Relaxed structures from a DFT study of these cases:
- an O vacancy with added F near the interface of amorphous Al2O3 on bixbyite In2O3(001)
- an O vacancy near the interface of amorphous Al2O3 on bixbyite In2O3(001)

They can include metastable forms and reference structures, such as a clean host or a free molecule. Learned potentials proposed many of the starting structures, and made any amorphous part.

A periodic cell (Al44FIn48O137, net moment 1 μB), relaxed in r2SCAN:
230
Lattice="10.1571 0 0 0 10.1571 0 0 0 26.5713" pbc="T T T"
O 6.484 4.033 0.095
O 1.948 4.495 0.263
O 3.865 9.462 0.329
In 2.661 7.77 0.961
In 7.856 2.684 1.121
In 0.077 4.944 1.106
In 7.596 7.746 1.145
In 0.196 9.825 1.062
In 5.274 0.561 1.248
In 2.695 2.777 1.24
In 5.351 5.429 1.274
O 9.302 1.237 2.077
O 1.193 6.44 2.131
O 6.299 9.09 2.123
O 4.194 4.024 2.216
O 3.999 6.789 2.323
O 1.709 9.174 2.398
O 3.651 1.331 2.533
O 8.719 4.128 2.48
O 6.79 6.338 2.522
O 9.066 8.655 2.455
O 6.491 1.738 2.611
O 1.352 3.639 2.671
In 7.817 0.119 3.324
In 2.649 5.247 3.319
In 9.963 2.674 3.685
In 0.471 7.764 3.652
In 5.506 7.764 3.673
In 4.911 2.677 3.764
In 2.651 0.158 3.992
In 7.785 5.227 4.067
O 1.34 1.709 4.825
O 6.434 3.682 4.824
O 9.095 6.816 4.798
O 3.988 8.731 4.752
O 6.777 9.197 4.849
O 8.731 1.272 4.862
O 3.65 4.145 4.897
O 1.72 6.362 4.878
O 6.309 6.445 5.231
O 1.235 9.115 5.202
O 4.087 1.342 5.27
O 9.202 4.035 5.258
In 0.144 0.501 6.222
In 2.675 2.715 6.22
In 7.768 2.702 6.23
In 5.209 4.911 6.237
In 0.149 5.593 6.223
In 2.662 7.788 6.216
In 7.745 7.788 6.208
In 5.218 9.976 6.207
O 6.324 1.372 7.185
O 1.261 4.059 7.207
O 4.094 6.455 7.2
O 9.173 9.129 7.179
O 3.633 9.22 7.545
O 1.707 1.293 7.578
O 9.104 1.737 7.643
O 6.789 4.138 7.559
O 8.724 6.372 7.554
O 6.405 8.759 7.627
O 4.013 3.675 7.669
O 1.332 6.83 7.653
In 7.743 0.177 8.4
In 2.679 5.258 8.428
In 4.856 7.812 8.75
In 0.491 2.715 8.754
In 5.563 2.721 8.766
In 9.941 7.802 8.754
In 2.675 0.19 9.099
In 7.759 5.264 9.085
O 4.011 1.764 9.938
O 9.114 3.689 9.863
O 6.406 6.843 9.858
O 1.313 8.786 9.89
O 8.71 9.233 9.946
O 6.785 1.298 9.951
O 1.716 4.147 9.99
O 3.627 6.398 9.972
O 6.362 4.08 10.316
O 9.177 6.462 10.341
O 4.082 9.18 10.325
O 1.251 1.39 10.363
In 5.192 0.572 11.317
In 2.675 2.708 11.342
In 7.787 2.726 11.261
In 0.149 4.911 11.271
In 5.239 5.622 11.271
In 2.664 7.849 11.277
In 7.718 7.813 11.274
In 0.106 10.022 11.291
O 4.128 4.065 12.196
O 6.275 9.167 12.226
O 1.221 6.463 12.332
O 9.181 1.394 12.366
O 8.777 4.138 12.627
O 6.43 1.857 12.663
O 6.776 6.386 12.661
O 4.007 6.915 12.683
O 9.069 8.793 12.665
O 1.671 9.22 12.677
O 1.383 3.689 12.779
O 3.639 1.359 12.875
In 7.669 0.169 13.426
In 2.718 5.318 13.376
In 0.388 7.774 13.783
In 4.934 2.821 13.855
In 9.997 2.768 13.891
In 5.481 7.819 13.858
In 7.948 5.333 14.124
In 2.586 0.102 14.26
O 4.007 4.524 14.821
O 8.971 6.985 14.935
O 6.903 9.013 14.879
O 4.138 9.057 15.026
O 8.686 1.25 15.147
O 1.091 1.454 15.056
O 6.739 3.689 15.101
O 2.029 6.323 15.247
O 5.788 1.329 15.251
O 9.395 4.21 15.359
O 6.359 6.399 15.436
O 1.055 8.943 15.461
Al 7.255 2.089 15.775
Al 7.739 7.87 15.86
Al 10.132 0.267 15.981
Al 4.801 0.152 16.1
O 3.358 1.176 16.285
Al 6.073 4.864 16.277
Al 3.091 5.007 16.274
O 1.682 3.891 16.391
Al 1.636 7.44 16.604
F 8.947 9.242 16.564
Al 1.933 2.098 16.726
Al 0.141 4.811 16.726
O 4.689 4.142 17.127
O 7.511 4.94 17.445
O 0.215 6.525 17.389
O 0.597 1.07 17.486
O 7.341 2.063 17.55
O 7.237 7.727 17.531
O 2.905 6.196 17.602
O 5.571 9.866 17.616
O 1.546 8.602 17.986
O 9.821 3.92 18.29
Al 8.055 3.485 18.375
O 2.488 2.772 18.451
Al 4.212 3.202 18.53
Al 7.713 6.368 18.485
Al 6.544 0.795 18.719
Al 5.88 8.276 18.658
Al 0.247 7.67 18.956
O 4.162 7.943 19.098
Al 0.737 0.603 19.204
Al 2.67 8.759 19.333
O 5.055 1.823 19.381
Al 1.115 3.524 19.352
Al 3.318 6.157 19.362
O 6.267 6.565 19.454
O 4.337 4.569 19.643
O 9.001 6.75 19.647
O 9.79 9.369 19.619
O 2.48 0.292 19.73
O 6.99 3.83 19.714
O 6.787 9.407 19.676
O 7.774 1.392 20.046
O 0.304 2.105 20.107
O 1.735 7.372 20.11
O 1.895 4.897 20.166
Al 6.048 5.179 20.529
Al 8.268 9.736 20.671
Al 3.923 1.026 20.761
Al 6.489 2.495 20.907
O 3.941 6.288 21.175
Al 3.682 4.251 21.403
Al 8.584 6.685 21.412
Al 9.228 2.195 21.489
O 3.08 2.486 21.473
Al 1.694 6.141 21.643
O 5.51 1.194 21.731
O 3.696 9.478 21.744
O 5.433 3.936 21.76
O 7.303 5.581 21.767
O 7.903 8.297 21.824
O 9.184 0.473 21.998
O 7.734 2.866 22.113
O 10.095 6.048 22.068
Al 3.951 7.727 22.224
O 0.124 3.343 22.399
O 2.45 4.656 22.652
Al 1.793 2.84 22.78
O 2.326 7.405 22.821
O 1.482 0.972 22.94
Al 6.952 4.176 23.106
Al 2.912 10.145 23.192
Al 10.153 0.068 23.411
Al 10.01 4.858 23.445
O 5.218 7.682 23.449
Al 6.939 8.259 23.362
Al 5.724 1.16 23.478
O 0.083 8.566 23.958
O 6.887 9.989 23.976
O 4.094 0.911 24.1
O 6.154 2.705 24.156
O 8.452 4.612 24.174
O 6.131 5.343 24.172
O 7.945 7.316 24.428
O 1.539 3.213 24.546
Al 1.727 7.701 24.541
O 0.843 5.885 24.584
O 2.49 9.338 24.644
O 9.47 1.055 24.77
Al 4.829 6.3 24.892
Al 2.312 4.895 25.171
O 4.084 4.547 25.255
Al 7.49 5.733 25.285
Al 7.915 0.336 25.377
O 3.128 6.782 25.397
Al 9.438 7.735 25.396
Al 0.439 2.257 25.573
Al 5.263 3.257 25.57
Al 3.22 0.467 25.744
O 6.003 6.71 26.276
O 0.876 8.065 26.314
O 8.596 9.123 26.289
O 4.214 1.998 26.416
O 1.591 1.181 26.486
O 6.927 1.169 26.502
O 8.783 6.318 26.548
O 9.57 3.225 26.564

A periodic cell (Al44FIn48O137, net moment 1 μB), relaxed in r2SCAN:
230
Lattice="10.1571 0 0 0 10.1571 0 0 0 26.5713" pbc="T T T"
O 6.503 4.053 0.104
O 1.966 4.516 0.272
O 3.886 9.48 0.333
In 2.68 7.782 0.955
In 7.879 2.704 1.114
In 0.089 4.964 1.092
In 7.61 7.763 1.144
In 0.215 9.843 1.066
In 5.294 0.579 1.245
In 2.711 2.79 1.243
In 5.357 5.441 1.263
O 9.314 1.251 2.079
O 1.204 6.449 2.131
O 6.311 9.103 2.125
O 4.209 4.035 2.222
O 4.01 6.797 2.325
O 1.723 9.176 2.4
O 3.665 1.338 2.537
O 8.739 4.141 2.474
O 6.801 6.346 2.519
O 9.079 8.668 2.459
O 6.507 1.749 2.612
O 1.368 3.643 2.675
In 7.824 0.126 3.322
In 2.66 5.251 3.315
In 0.478 7.763 3.65
In 9.976 2.676 3.681
In 5.517 7.765 3.668
In 4.918 2.677 3.763
In 2.663 0.154 3.989
In 7.789 5.224 4.059
O 1.346 1.699 4.824
O 6.442 3.678 4.823
O 9.102 6.809 4.796
O 3.996 8.723 4.754
O 6.786 9.192 4.85
O 8.741 1.267 4.861
O 3.654 4.138 4.899
O 1.725 6.354 4.877
O 6.311 6.437 5.228
O 1.245 9.107 5.202
O 4.096 1.333 5.272
O 9.204 4.027 5.254
In 0.147 0.486 6.216
In 2.679 2.701 6.217
In 7.772 2.689 6.224
In 5.213 4.9 6.234
In 0.152 5.581 6.217
In 2.665 7.775 6.214
In 7.747 7.773 6.204
In 5.22 9.96 6.206
O 6.331 1.353 7.181
O 1.259 4.041 7.203
O 4.094 6.438 7.199
O 9.177 9.109 7.177
O 3.634 9.202 7.549
O 1.71 1.273 7.579
O 9.104 1.714 7.637
O 6.787 4.115 7.555
O 8.721 6.35 7.551
O 6.403 8.737 7.627
O 4.014 3.657 7.668
O 1.331 6.813 7.65
In 7.747 0.15 8.393
In 2.675 5.235 8.419
In 0.493 2.688 8.748
In 5.56 2.692 8.758
In 4.853 7.79 8.751
In 9.933 7.774 8.75
In 2.664 0.159 9.101
In 7.759 5.23 9.081
O 6.779 1.258 9.942
O 4.006 1.73 9.931
O 9.111 3.649 9.856
O 6.398 6.807 9.854
O 1.301 8.754 9.892
O 1.717 4.114 9.985
O 3.615 6.368 9.968
O 8.701 9.2 9.951
O 6.362 4.039 10.312
O 9.173 6.424 10.338
O 4.066 9.143 10.335
O 1.234 1.354 10.37
In 7.788 2.667 11.248
In 5.186 0.537 11.309
In 2.671 2.671 11.335
In 0.152 4.876 11.262
In 5.222 5.575 11.253
In 2.634 7.807 11.277
In 7.712 7.768 11.273
In 0.096 9.978 11.305
O 4.124 4.024 12.197
O 6.265 9.13 12.226
O 9.174 1.337 12.415
O 1.199 6.419 12.355
O 8.788 4.064 12.594
O 6.43 1.804 12.653
O 6.742 6.339 12.653
O 3.978 6.87 12.666
O 9.053 8.739 12.67
O 1.646 9.17 12.692
O 1.386 3.647 12.778
O 3.619 1.311 12.869
In 2.712 5.275 13.388
In 7.663 0.105 13.459
In 4.918 2.758 13.846
In 0.355 7.724 13.818
In 5.415 7.829 13.802
In 10.021 2.709 13.886
In 7.903 5.212 14.059
In 2.544 0.073 14.267
O 3.985 4.45 14.836
O 8.881 6.883 14.881
O 6.901 8.918 14.887
O 4.115 9.051 15.021
O 1.07 1.421 15.092
O 6.712 3.616 15.079
O 5.804 1.262 15.214
O 2.064 6.309 15.245
O 8.665 1.063 15.262
O 9.339 4.106 15.341
O 6.242 6.307 15.406
O 1.006 8.908 15.485
Al 7.26 2.021 15.787
Al 7.523 7.584 15.76
Al 4.778 0.148 16.097
Al 10.148 0.223 16.078
O 3.354 1.193 16.281
Al 6.011 4.77 16.254
Al 3.065 4.973 16.288
O 1.628 3.889 16.38
Al 1.925 2.11 16.742
Al 0.06 4.789 16.698
Al 1.65 7.341 16.665
O 4.637 4.113 17.143
F 9.215 9.157 17.082
O 0.095 6.536 17.235
O 7.467 4.907 17.394
O 0.628 1.091 17.536
O 7.247 7.698 17.471
O 7.294 2.082 17.552
O 2.849 6.159 17.628
O 5.592 9.886 17.585
O 1.467 8.52 18.044
O 9.77 3.948 18.294
Al 8.001 3.486 18.407
O 2.443 2.801 18.462
Al 7.638 6.314 18.459
Al 9.92 8.056 18.472
Al 4.167 3.209 18.569
Al 5.876 8.307 18.616
Al 6.507 0.826 18.722
O 4.153 8.004 18.986
Al 0.754 0.703 19.278
O 5.01 1.819 19.372
Al 1.086 3.603 19.354
Al 3.332 6.22 19.404
O 6.217 6.602 19.392
Al 2.621 8.734 19.369
O 8.942 6.911 19.529
O 6.799 9.432 19.642
O 9.74 9.519 19.627
O 6.939 3.932 19.717
O 4.276 4.574 19.666
O 2.461 0.287 19.761
O 7.727 1.463 20.025
O 0.3 2.2 20.161
O 1.859 4.917 20.222
O 2.09 7.344 20.301
Al 5.943 5.335 20.605
Al 8.232 9.844 20.684
Al 3.948 1.024 20.779
Al 6.508 2.583 20.917
O 4.297 6.284 21.212
Al 8.582 6.786 21.326
Al 3.714 4.244 21.432
O 3.113 2.489 21.505
Al 9.279 2.28 21.569
O 5.554 1.238 21.729
O 7.306 5.687 21.745
Al 1.667 6.173 21.652
O 5.462 3.954 21.785
O 7.904 8.381 21.816
O 3.746 9.507 21.763
O 9.179 0.55 22.018
O 10.066 6.117 22.039
O 7.775 2.964 22.101
Al 4.001 7.732 22.207
O 0.164 3.399 22.498
O 2.501 4.689 22.665
Al 1.841 2.868 22.816
O 1.501 0.985 22.93
O 2.409 7.365 22.863
Al 6.95 4.243 23.097
Al 2.941 0.007 23.198
Al 0.016 0.089 23.405
Al 9.976 4.947 23.433
Al 6.949 8.306 23.363
Al 5.744 1.199 23.479
O 5.228 7.757 23.496
O 0.115 8.582 23.945
O 6.915 10.037 23.979
O 4.118 0.935 24.109
O 6.174 2.747 24.155
O 8.44 4.671 24.176
O 6.132 5.406 24.163
O 7.96 7.373 24.434
Al 1.764 7.718 24.549
O 1.666 3.173 24.59
O 0.874 5.88 24.57
O 2.504 9.366 24.651
O 9.506 1.075 24.775
Al 4.841 6.366 24.898
Al 2.343 4.89 25.173
O 4.12 4.592 25.293
Al 7.492 5.792 25.28
Al 7.941 0.371 25.378
O 3.145 6.817 25.445
Al 9.455 7.781 25.396
Al 0.485 2.269 25.577
Al 5.283 3.281 25.577
Al 3.241 0.488 25.748
O 6.029 6.744 26.286
O 0.889 8.082 26.311
O 8.619 9.161 26.299
O 4.234 2.02 26.424
O 1.609 1.184 26.516
O 6.946 1.197 26.502
O 9.598 3.242 26.549
O 8.802 6.35 26.542

A periodic cell (Al44FIn48O137, charge +1), relaxed in r2SCAN:
230
Lattice="10.1571 0 0 0 10.1571 0 0 0 26.5713" pbc="T T T"
O 6.535 4.061 0.084
O 1.981 4.518 0.279
O 3.886 9.473 0.34
In 2.682 7.773 0.954
In 7.889 2.705 1.111
In 0.097 4.971 1.068
In 7.6 7.748 1.144
In 0.213 9.829 1.066
In 5.295 0.573 1.245
In 2.714 2.787 1.239
In 5.339 5.432 1.237
O 9.315 1.244 2.083
O 1.202 6.441 2.139
O 6.31 9.097 2.131
O 4.218 4.029 2.225
O 4.007 6.79 2.333
O 1.722 9.168 2.413
O 3.669 1.335 2.545
O 8.75 4.14 2.475
O 6.785 6.332 2.516
O 9.074 8.659 2.467
O 6.511 1.747 2.613
O 1.379 3.632 2.685
In 7.826 0.123 3.317
In 2.658 5.246 3.309
In 0.48 7.761 3.648
In 9.978 2.676 3.675
In 5.514 7.759 3.662
In 4.922 2.675 3.76
In 2.662 0.154 3.987
In 7.789 5.223 4.05
O 1.344 1.699 4.829
O 6.442 3.679 4.825
O 9.102 6.809 4.8
O 4 8.722 4.759
O 8.741 1.269 4.862
O 3.655 4.139 4.902
O 1.729 6.353 4.882
O 6.787 9.193 4.851
O 6.313 6.438 5.231
O 1.247 9.108 5.21
O 4.095 1.334 5.277
O 9.203 4.029 5.257
In 0.147 0.492 6.214
In 2.678 2.706 6.213
In 7.774 2.693 6.221
In 5.213 4.902 6.23
In 0.152 5.584 6.213
In 2.666 7.776 6.212
In 7.747 7.778 6.199
In 5.222 9.961 6.201
O 6.332 1.357 7.176
O 1.26 4.048 7.202
O 4.095 6.441 7.203
O 9.175 9.117 7.173
O 3.634 9.205 7.549
O 1.71 1.28 7.579
O 9.106 1.721 7.64
O 6.788 4.122 7.553
O 8.72 6.359 7.552
O 6.402 8.742 7.627
O 4.013 3.663 7.668
O 1.329 6.817 7.651
In 7.743 0.16 8.391
In 2.675 5.243 8.42
In 0.493 2.698 8.748
In 9.932 7.782 8.746
In 5.56 2.7 8.752
In 4.851 7.799 8.752
In 2.668 0.168 9.098
In 7.751 5.248 9.078
O 9.108 3.671 9.842
O 6.775 1.276 9.936
O 4.007 1.741 9.926
O 6.395 6.822 9.858
O 1.307 8.756 9.891
O 8.704 9.206 9.935
O 1.71 4.128 9.982
O 3.614 6.383 9.967
O 6.347 4.064 10.298
O 9.171 6.439 10.338
O 4.064 9.159 10.333
O 1.248 1.361 10.359
In 7.772 2.708 11.236
In 5.181 0.555 11.316
In 2.675 2.683 11.333
In 0.139 4.884 11.267
In 5.217 5.594 11.265
In 2.649 7.82 11.286
In 7.713 7.787 11.274
In 0.102 9.984 11.284
O 4.111 4.043 12.188
O 6.27 9.143 12.2
O 9.163 1.358 12.318
O 1.202 6.432 12.352
O 6.418 1.847 12.643
O 8.761 4.104 12.591
O 6.75 6.353 12.655
O 3.976 6.875 12.684
O 9.064 8.771 12.659
O 1.658 9.187 12.692
O 1.368 3.649 12.755
O 3.631 1.336 12.869
In 7.654 0.152 13.41
In 2.684 5.28 13.4
In 10 2.677 13.839
In 0.376 7.754 13.81
In 5.462 7.781 13.835
In 4.927 2.812 13.859
In 7.929 5.277 14.101
In 2.595 0.061 14.271
O 3.986 4.496 14.811
O 6.857 9.007 14.847
O 8.906 6.963 14.87
O 4.151 9.036 14.987
O 8.687 1.233 15.101
O 1.104 1.383 15.059
O 6.732 3.7 15.114
O 5.791 1.331 15.222
O 9.407 4.103 15.274
O 1.96 6.234 15.32
O 6.337 6.403 15.467
O 1.05 8.866 15.523
Al 7.265 2.081 15.757
Al 7.691 7.86 15.812
Al 10.139 0.229 15.996
Al 4.855 0.106 16.072
O 3.393 1.105 16.331
Al 3.124 4.977 16.297
O 1.751 3.795 16.353
Al 6.138 4.874 16.353
F 8.905 9.248 16.496
Al 0.195 4.62 16.619
Al 1.532 7.333 16.699
Al 1.968 2.025 16.763
O 4.717 4.127 17.138
O 0 6.319 17.243
O 7.633 4.893 17.417
O 0.602 1.033 17.508
O 7.369 2.023 17.524
O 7.436 7.615 17.536
O 5.741 9.785 17.508
O 2.979 6.188 17.636
Al 8.494 6.329 18.036
O 1.41 8.447 18.105
O 9.859 3.863 18.256
Al 8.092 3.42 18.365
O 2.457 2.758 18.477
Al 4.197 3.149 18.527
Al 6.016 8.205 18.583
Al 6.546 0.743 18.702
O 4.185 8.14 18.985
Al 4.032 6.29 19.164
O 5.887 6.438 19.207
Al 0.735 0.727 19.271
O 5.019 1.74 19.329
Al 1.125 3.575 19.41
Al 0.233 7.964 19.37
Al 2.644 8.749 19.404
O 4.312 4.496 19.641
O 2.442 0.305 19.727
O 6.991 3.767 19.657
O 9.05 6.84 19.653
O 6.812 9.34 19.665
O 9.738 9.569 19.729
O 7.7 1.362 20.035
O 0.269 2.19 20.183
O 1.802 4.839 20.365
Al 6.129 5.13 20.411
O 1.609 7.643 20.417
Al 8.195 9.837 20.74
Al 3.922 1.025 20.759
Al 6.513 2.492 20.906
O 3.873 6.382 21.065
Al 3.645 4.289 21.36
Al 8.597 6.739 21.425
O 3.1 2.489 21.484
Al 9.309 2.272 21.642
Al 1.738 6.2 21.625
O 5.527 1.209 21.733
O 5.455 3.979 21.718
O 7.293 5.649 21.651
O 3.694 9.496 21.738
O 7.914 8.348 21.851
O 9.137 0.547 22.083
O 7.766 2.948 22.081
O 10.099 6.106 22.099
Al 3.962 7.744 22.214
O 0.186 3.377 22.569
Al 1.885 2.871 22.848
O 2.579 4.663 22.773
O 1.486 0.976 22.931
O 2.397 7.375 22.908
Al 6.91 4.227 23.066
Al 2.912 10.146 23.199
Al 0.015 0.072 23.434
O 5.222 7.731 23.448
Al 6.937 8.3 23.382
Al 5.72 1.184 23.484
Al 9.994 4.937 23.464
O 0.098 8.563 23.97
O 6.893 10.026 23.996
O 4.1 0.91 24.109
O 6.143 2.744 24.134
O 8.419 4.669 24.142
O 6.114 5.405 24.135
O 7.944 7.352 24.44
O 1.71 3.124 24.634
O 0.87 5.856 24.624
Al 1.75 7.707 24.575
O 2.472 9.37 24.669
O 9.509 1.053 24.811
Al 4.832 6.351 24.902
Al 2.361 4.859 25.159
Al 7.476 5.759 25.276
Al 7.933 0.359 25.388
O 4.148 4.601 25.374
Al 9.438 7.761 25.407
O 3.15 6.825 25.458
Al 0.493 2.249 25.594
Al 5.297 3.266 25.587
Al 3.233 0.478 25.755
O 6.025 6.739 26.28
O 0.874 8.074 26.337
O 8.597 9.143 26.311
O 4.239 2.008 26.427
O 6.941 1.206 26.502
O 9.604 3.241 26.547
O 8.79 6.332 26.546
O 1.607 1.168 26.552

A periodic cell (Al44FIn48O137, charge +1), relaxed in r2SCAN:
230
Lattice="10.1571 0 0 0 10.1571 0 0 0 26.5713" pbc="T T T"
O 6.497 4.044 0.121
O 1.97 4.527 0.282
O 3.883 9.485 0.343
In 2.681 7.783 0.952
In 7.879 2.704 1.115
In 0.086 4.97 1.084
In 7.604 7.764 1.14
In 0.215 9.843 1.063
In 5.295 0.582 1.245
In 2.709 2.791 1.239
In 5.349 5.44 1.257
O 9.315 1.249 2.09
O 1.199 6.447 2.139
O 6.309 9.104 2.133
O 4.205 4.039 2.231
O 4.006 6.799 2.333
O 1.719 9.176 2.41
O 3.663 1.34 2.546
O 8.741 4.141 2.481
O 6.794 6.347 2.524
O 9.074 8.667 2.466
O 6.506 1.748 2.623
O 1.371 3.637 2.684
In 7.823 0.125 3.319
In 2.655 5.25 3.31
In 0.475 7.764 3.647
In 9.974 2.676 3.678
In 5.515 7.764 3.663
In 4.915 2.678 3.761
In 2.66 0.155 3.988
In 7.785 5.224 4.056
O 1.341 1.698 4.832
O 6.437 3.678 4.829
O 9.101 6.809 4.802
O 3.997 8.722 4.761
O 8.738 1.267 4.866
O 3.649 4.139 4.906
O 1.724 6.353 4.881
O 6.786 9.192 4.856
O 6.309 6.437 5.234
O 1.244 9.107 5.21
O 4.093 1.333 5.279
O 9.199 4.027 5.261
In 0.144 0.487 6.214
In 2.676 2.701 6.215
In 7.769 2.688 6.222
In 5.21 4.898 6.232
In 0.15 5.582 6.213
In 2.663 7.773 6.212
In 7.743 7.773 6.202
In 5.219 9.958 6.203
O 6.329 1.351 7.181
O 1.256 4.041 7.203
O 4.091 6.435 7.201
O 9.174 9.11 7.178
O 1.708 1.274 7.583
O 9.102 1.713 7.641
O 6.784 4.113 7.557
O 8.717 6.351 7.555
O 6.399 8.736 7.63
O 3.631 9.199 7.551
O 4.011 3.656 7.671
O 1.326 6.812 7.651
In 7.744 0.15 8.392
In 2.671 5.235 8.416
In 0.49 2.687 8.747
In 9.928 7.774 8.749
In 5.558 2.691 8.756
In 4.848 7.789 8.751
In 2.661 0.157 9.101
In 7.754 5.23 9.081
O 6.775 1.258 9.938
O 4.003 1.727 9.926
O 9.108 3.647 9.854
O 6.393 6.809 9.854
O 1.298 8.752 9.889
O 8.699 9.198 9.947
O 1.712 4.113 9.979
O 3.61 6.37 9.963
O 6.358 4.041 10.307
O 9.168 6.421 10.335
O 4.063 9.144 10.334
O 1.231 1.351 10.369
In 7.78 2.667 11.248
In 5.181 0.538 11.312
In 2.668 2.669 11.332
In 0.145 4.87 11.262
In 5.217 5.576 11.254
In 2.634 7.808 11.278
In 7.711 7.767 11.276
In 0.095 9.973 11.307
O 4.117 4.023 12.184
O 6.265 9.131 12.22
O 1.197 6.419 12.34
O 9.165 1.337 12.403
O 6.42 1.806 12.644
O 8.777 4.065 12.589
O 6.74 6.337 12.645
O 3.978 6.865 12.66
O 9.056 8.737 12.663
O 1.65 9.169 12.685
O 1.371 3.645 12.759
O 3.612 1.309 12.857
In 2.701 5.271 13.382
In 7.659 0.105 13.46
In 0.362 7.72 13.822
In 5.418 7.82 13.804
In 10.011 2.708 13.887
In 4.908 2.753 13.851
In 7.894 5.209 14.062
In 2.54 0.071 14.273
O 3.95 4.423 14.819
O 8.882 6.882 14.862
O 6.905 8.909 14.878
O 4.121 9.049 15.003
O 1.063 1.423 15.076
O 6.701 3.616 15.074
O 8.661 1.069 15.245
O 5.808 1.254 15.198
O 2.059 6.317 15.229
O 9.33 4.104 15.333
O 6.251 6.299 15.401
O 1.006 8.917 15.471
Al 7.255 2.023 15.784
Al 7.534 7.583 15.761
Al 4.78 0.143 16.089
Al 10.147 0.225 16.072
O 3.349 1.187 16.249
Al 6.034 4.769 16.276
Al 3.061 4.962 16.283
O 1.618 3.888 16.366
Al 1.926 2.112 16.737
Al 0.049 4.781 16.7
Al 1.649 7.327 16.669
O 4.639 4.116 17.13
F 9.212 9.157 17.065
O 0.086 6.532 17.222
O 7.484 4.901 17.398
O 0.631 1.091 17.527
O 7.288 2.084 17.544
O 7.253 7.691 17.47
O 2.843 6.15 17.619
O 5.594 9.884 17.575
O 1.463 8.515 18.035
O 9.775 3.94 18.295
O 2.449 2.806 18.448
Al 8.009 3.471 18.423
Al 7.646 6.31 18.467
Al 9.916 8.059 18.47
Al 4.173 3.216 18.566
Al 5.878 8.305 18.616
Al 6.503 0.828 18.719
O 4.152 7.999 18.972
Al 0.755 0.706 19.275
O 5.007 1.82 19.364
Al 1.094 3.602 19.356
Al 3.336 6.222 19.4
O 6.221 6.605 19.392
Al 2.621 8.733 19.361
O 8.948 6.911 19.53
O 6.798 9.437 19.639
O 9.736 9.524 19.617
O 6.94 3.941 19.718
O 4.282 4.579 19.662
O 2.462 0.286 19.754
O 7.728 1.475 20.011
O 0.306 2.201 20.161
O 1.869 4.912 20.228
O 2.092 7.344 20.295
Al 5.945 5.342 20.611
Al 8.232 9.85 20.68
Al 3.949 1.026 20.777
Al 6.512 2.59 20.918
O 4.299 6.288 21.21
Al 8.587 6.79 21.329
Al 3.713 4.247 21.43
O 3.114 2.491 21.504
Al 9.288 2.286 21.574
O 5.558 1.243 21.726
Al 1.672 6.176 21.652
O 5.464 3.958 21.786
O 7.308 5.693 21.751
O 7.907 8.387 21.816
O 3.749 9.512 21.764
O 9.181 0.555 22.014
O 10.072 6.121 22.042
O 7.78 2.969 22.101
Al 4.006 7.736 22.207
O 0.171 3.403 22.505
O 2.507 4.692 22.675
Al 1.848 2.871 22.822
O 1.503 0.989 22.938
O 2.413 7.368 22.863
Al 6.954 4.247 23.098
Al 2.944 0.011 23.2
Al 0.016 0.092 23.404
Al 9.982 4.952 23.435
Al 6.952 8.311 23.362
Al 5.745 1.203 23.477
O 5.23 7.757 23.5
O 0.12 8.586 23.952
O 6.915 10.04 23.981
O 4.12 0.941 24.113
O 6.178 2.748 24.16
O 8.446 4.676 24.18
O 6.135 5.405 24.173
O 7.963 7.381 24.439
Al 1.768 7.721 24.546
O 1.67 3.176 24.601
O 0.876 5.887 24.579
O 2.509 9.367 24.654
O 9.505 1.075 24.779
Al 4.845 6.374 24.899
Al 2.346 4.893 25.178
O 4.125 4.6 25.313
Al 7.5 5.801 25.275
Al 7.94 0.372 25.378
Al 9.46 7.786 25.398
O 3.148 6.824 25.453
Al 0.484 2.269 25.576
Al 5.285 3.283 25.579
Al 3.243 0.489 25.749
O 6.034 6.749 26.295
O 0.89 8.091 26.324
O 8.62 9.163 26.307
O 4.234 2.021 26.431
O 1.607 1.186 26.525
O 6.95 1.192 26.514
O 8.804 6.353 26.548
O 9.601 3.24 26.559
